Relaxed structures: P42/mnm NiF2(101) on P212121 BaSiO3(001)

1 cell of NiF2(101) on 1 of BaSiO3(001), with [010] along [100]; the film is strained by +0.7% and −1.1% in the plane and +0.3% along its normal. The learned potential PET-MAD placed the film on the substrate, for up to three pairs of terminations. DFT then relaxed up to 6 Å on each side of the interface, with the rest of the substrate held and the rest of the film rigid, and the same atoms of each slab alone.

The interface (6 Ba, 32 F, 16 Ni, 18 O and 6 Si atoms), relaxed in r2SCAN+rVV10:
78
Lattice="4.5694 0 0 0 5.5765 0 0 0 50.4" pbc="T T F"
O 3.473 2.272 6.514
Ba 1.258 3.793 6.804
O 3.467 5.154 7.301
Si 3.771 1.128 7.57
O 0.84 1.173 7.951
O 3.126 1.515 9.08
Si 1.502 1.656 9.399
O 1.205 3.227 9.588
Ba 3.545 4.535 10.254
O 1.159 0.664 10.603
O 3.412 3.43 12.638
Ba 1.054 1.756 12.961
O 3.398 0.448 13.548
Si 3.098 4.471 13.812
O 1.476 4.358 14.18
O 3.761 4.007 15.27
Si 0.814 3.893 15.639
O 1.114 2.341 15.902
Ba 3.339 1.032 16.489
O 1.127 4.935 16.812
O 3.472 2.109 18.92
Ba 1.233 3.726 19.129
O 3.44 5.067 19.644
Si 3.735 1.009 20.052
O 0.763 1.041 20.52
O 3.042 1.361 21.529
Si 1.45 1.638 21.932
O 1.301 3.239 21.914
Ba 3.672 4.391 22.455
O 0.987 0.816 23.22
F 3.782 2.754 24.536
F 3.306 5.457 24.705
Ni 0.227 1.114 25.098
Ni 2.501 3.888 25.48
F 1.054 5.045 26.029
F 1.57 2.268 26.051
F 3.92 1.052 27.041
F 3.398 3.805 27.186
Ni 2.506 2.163 27.857
Ni 0.22 5.021 27.852
F 1.625 0.57 28.628
F 1.128 3.382 28.625
F 3.425 2.114 29.636
F 3.914 4.921 29.649
Ni 2.521 0.514 30.416
Ni 0.237 3.302 30.416
F 1.148 1.699 31.193
F 1.611 4.486 31.194
F 3.433 0.418 32.195
F 3.896 3.206 32.196
Ni 0.237 1.603 32.973
Ni 2.521 4.391 32.973
F 1.611 2.786 33.751
F 1.148 5.576 33.75
F 3.896 1.506 34.753
F 3.433 4.295 34.753
Ni 2.521 2.692 35.53
Ni 0.237 5.479 35.531
F 1.611 1.087 36.308
F 1.148 3.876 36.307
F 3.433 2.595 37.31
F 3.896 5.383 37.31
Ni 2.521 0.992 38.087
Ni 0.237 3.78 38.088
F 1.148 2.176 38.865
F 1.611 4.964 38.865
F 3.432 0.917 39.855
F 3.898 3.705 39.856
Ni 0.215 2.107 40.628
Ni 2.546 4.895 40.627
F 1.154 0.509 41.339
F 1.607 3.296 41.338
F 3.895 2.01 42.45
F 3.436 4.799 42.451
Ni 0.375 0.373 43.122
Ni 2.388 3.161 43.122
F 1.59 1.629 43.909
F 1.172 4.417 43.908

The strained slab of P42/mnm NiF2(101) alone (32 F and 16 Ni atoms), relaxed in r2SCAN+rVV10:
48
Lattice="4.5694 0 0 0 5.5765 0 0 0 33.6" pbc="T T F"
F 3.892 2.679 7.129
F 3.426 5.469 7.131
Ni 0.128 1.121 7.894
Ni 2.623 3.91 7.894
F 1.607 2.288 8.588
F 1.143 5.075 8.589
F 3.901 1.014 9.689
F 3.419 3.8 9.69
Ni 2.497 2.188 10.403
Ni 0.253 4.977 10.403
F 1.615 0.583 11.181
F 1.136 3.373 11.181
F 3.415 2.121 12.186
F 3.906 4.909 12.188
Ni 2.518 0.512 12.958
Ni 0.234 3.3 12.958
F 1.144 1.697 13.735
F 1.607 4.484 13.736
F 3.429 0.416 14.738
F 3.892 3.204 14.738
Ni 0.234 1.601 15.516
Ni 2.518 4.389 15.515
F 1.607 2.784 16.293
F 1.144 5.574 16.293
F 3.892 1.504 17.295
F 3.429 4.293 17.295
Ni 2.518 2.69 18.072
Ni 0.234 5.478 18.073
F 1.144 3.874 18.85
F 1.607 1.085 18.85
F 3.429 2.594 19.852
F 3.892 5.381 19.852
Ni 2.518 0.991 20.629
Ni 0.234 3.778 20.63
F 1.144 2.175 21.407
F 1.607 4.962 21.407
F 3.428 0.916 22.397
F 3.894 3.703 22.398
Ni 0.211 2.105 23.17
Ni 2.542 4.893 23.169
F 1.151 0.507 23.881
F 1.603 3.294 23.88
F 3.891 2.008 24.992
F 3.432 4.797 24.993
Ni 0.371 0.371 25.664
Ni 2.384 3.159 25.664
F 1.586 1.627 26.451
F 1.168 4.415 26.45
